Computed properties of HgInPTe (R3m)

HgInPTe was derived from HgInPSe (R3m; itself a constructed crystal) by replacing Se by Te.

We optimised the atoms and lattice with plane-wave r2SCAN in VASP, keeping the symmetry. We then ran RPA@r2SCAN (VASP) on the result. For comparison we relaxed it with PBEsol (VASP) and the machine-learned potential PET-OMat-S.

Computing times, on virtual CPUs of a shared AMD EPYC server
Method | k-points | One run
r2SCAN (VASP) | 10×10×10 | not given
PBEsol (VASP) | 10×10×10 | not given
r2SCAN+D3(BJ) (GPAW) | 10×10×10 | 17 min on 6 CPUs
HSE06 (VASP) | 10×10×10 | not given
HSEsol (VASP) | 6×6×6 | not given
RPA@r2SCAN (VASP) | n/a | not given
PET-OMat-S | n/a | under 1 s on 1 CPU
One run is the wall time to compute the 4-atom cell from scratch, at fixed geometry with those k-points, plus any analysis of its bands, orbitals and charges, which differs between methods. HSE06 (VASP) takes its exact exchange from every second k-point along each axis. The RPA's time for a cell covers about twenty starts of its program, on the primitive cell and several k-meshes, which count as one run.

The formation energy's elemental references include orthorhombic P. The RPA's numerical error is about 5 meV per atom in a crystal with a clear gap and 15 in one without, or at times three times that, so it doesn't resolve smaller differences. The density of states is a broadened average over interpolated bands, and can be 20% or more from the value at the Fermi level itself.

The crystal is trigonal (R3m). Its primitive cell in JSON:
{"lattice_angstrom": [[2.1735, 3.7645, 0.0], [-2.1735, 3.7645, 0.0], [0.0, -2.5097, 7.3635]], "species": ["P", "Te", "In", "Hg"], "fractional": [[0.8829, 0.8829, 0.6487], [0.3885, 0.3885, 0.1655], [0.5171, 0.5171, 0.5512], [0.9954, 0.9954, 0.9863]]}

Property | r2SCAN | PBEsol | RPA@r2SCAN | PET-OMat-S
Formation energy (eV/atom) | −0.225 | −0.124 | −0.168 | −0.139
Volume per atom (Å³) | 30.12 | 29.56 | n/a | 31.19
Bulk modulus (GPa) | 52 | 52 | n/a | 42
Density of states at E_F (states/eV per atom) | 0.03 | 0.04 | n/a | n/a
Shear modulus (GPa) | 21 | 20 | n/a | 17
Debye temperature from elasticity (K) | 191 | 186 | n/a | 175
Highest phonon at Γ (cm⁻¹) | n/a | 290 | n/a | 275

It has no band gap in r2SCAN, and the states at the Fermi level are mainly Te p.

At 0 K, PBEsol finds no imaginary vibration at the zone centre.